Relaxed surfaces of ErBiO3 (Ibca)

Miller indices refer to the conventional cell with roughly a = 10.8 Å, b = 10.8 Å, c = 10.8 Å. A slab's termination, or an adsorbate's site, needn't be the most stable one. Unless it was free, the lattice is the bulk crystal's, which may come from another functional.

A (110) slab (24 Bi, 24 Er and 72 O atoms), relaxed in r2SCAN+rVV10 with the first 53 atoms held:
120
Lattice="9.3222 0 0 -2.9578 8.8405 0 0 0 36.6447" pbc="T T F"
Er 1.592 2.209 13.554
Er 4.774 6.63 13.554
O 2.532 7.051 13.612
O -0.626 2.021 13.827
Er -1.263 4.265 13.82
O 2.292 0.08 13.874
Bi 1.843 5.384 15.206
O 5.4 7.965 15.244
O 5.274 0.751 15.272
Bi 4.509 3.023 15.446
O 4.263 5.373 15.367
Bi -1.631 7.444 15.446
O 6.815 3.535 15.525
O 2.111 3.029 15.62
O -0.41 5.436 15.647
Bi 7.593 1.245 15.686
O -0.537 8.828 17.018
O 2.23 6.676 17.065
Er 4.559 6.785 17.072
O -0.367 2.427 17.28
Er -1.478 4.419 17.337
Er 1.705 8.84 17.337
O 6.734 6.412 17.395
Er 1.808 2.054 17.602
O 4.137 2.162 17.609
O 6.904 0.011 17.656
O 6.777 3.403 19.027
Bi -1.227 7.594 18.988
O -0.448 5.303 19.149
O 4.256 5.81 19.054
Bi 7.998 1.395 19.229
Bi 1.858 5.815 19.229
O 2.104 3.466 19.308
O 0.967 0.874 19.43
O 1.093 8.088 19.403
Bi 4.524 3.455 19.469
O 6.993 6.818 20.848
O 4.075 8.759 20.801
Er 7.63 4.574 20.855
O 3.834 1.788 21.062
Er 1.593 2.209 21.12
Er 4.775 6.629 21.12
O -0.649 2.63 21.177
O 5.475 4.5 21.439
O 2.557 6.441 21.392
Er 1.92 8.684 21.385
Bi 7.984 0.964 22.771
O 2.218 3.544 22.81
O -0.865 5.171 22.837
O 1.081 0.952 22.932
Bi 4.509 3.023 23.011
Bi -1.631 7.443 23.011
O 0.675 7.955 23.091
Bi 7.967 1.053 7.752
O -0.762 5.074 7.76
Bi -1.681 7.504 7.933
Bi 4.489 2.972 7.99
O 2.424 3.674 8.019
Bi 1.278 5.602 8.074
O 0.985 0.752 8.238
O 5.925 1.195 8.45
O 0.317 7.745 8.533
O 5.117 7.994 8.502
O 5.492 4.409 9.256
O 8.392 2.3 9.444
Er 1.42 2.377 9.51
O 3.65 1.979 9.706
Er 7.793 4.446 9.664
O 2.756 6.784 9.793
Er 1.762 8.776 9.778
O -2.098 6.619 9.9
O 0.716 4.614 9.997
Er 4.918 6.539 10.05
O 1.167 1.416 11.506
Bi 4.943 3.187 11.468
Bi 7.979 1.353 11.649
Bi 1.851 5.829 11.642
O 0.669 7.806 11.559
O 5.735 0.882 11.672
O 7.164 3.69 11.818
O 5.264 7.926 11.79
O 4.231 5.289 11.876
Bi -1.563 7.922 11.875
O 0.865 4.312 13.247
Er 4.464 0.145 13.32
O 3.833 2.423 13.269
O 7.053 6.246 13.477
O 5.722 1.023 23.229
O 5.282 7.417 23.188
Bi 1.487 5.677 23.304
O 8.41 2.296 24.519
Er 1.36 2.348 24.613
O 5.576 4.418 24.564
Er 7.823 4.414 24.831
O 2.775 6.885 24.851
Er 1.679 8.808 24.883
O 3.549 2.064 25.05
Er 4.937 6.429 25.112
O -2.016 6.61 25.171
O 0.795 4.401 25.273
O 1.023 1.057 26.52
Bi 4.762 3.071 26.644
O 0.47 7.996 26.554
O 5.624 0.886 26.731
Bi 7.874 1.283 26.72
O 7.374 3.536 26.804
O 3.816 5.2 26.944
Bi 1.664 5.717 27.031
O 5.282 7.682 26.958
Bi -1.638 7.736 27.173
O 3.584 2.258 28.25
Er 4.248 0.083 28.32
O 0.792 4.194 28.406
Er 1.438 1.99 28.456
Er 4.59 6.436 28.507
Er 7.976 4.013 28.719
O 2.543 7.189 28.746
O 8.485 1.879 28.771
O 2.166 0.033 28.982
O 6.369 5.399 29.018
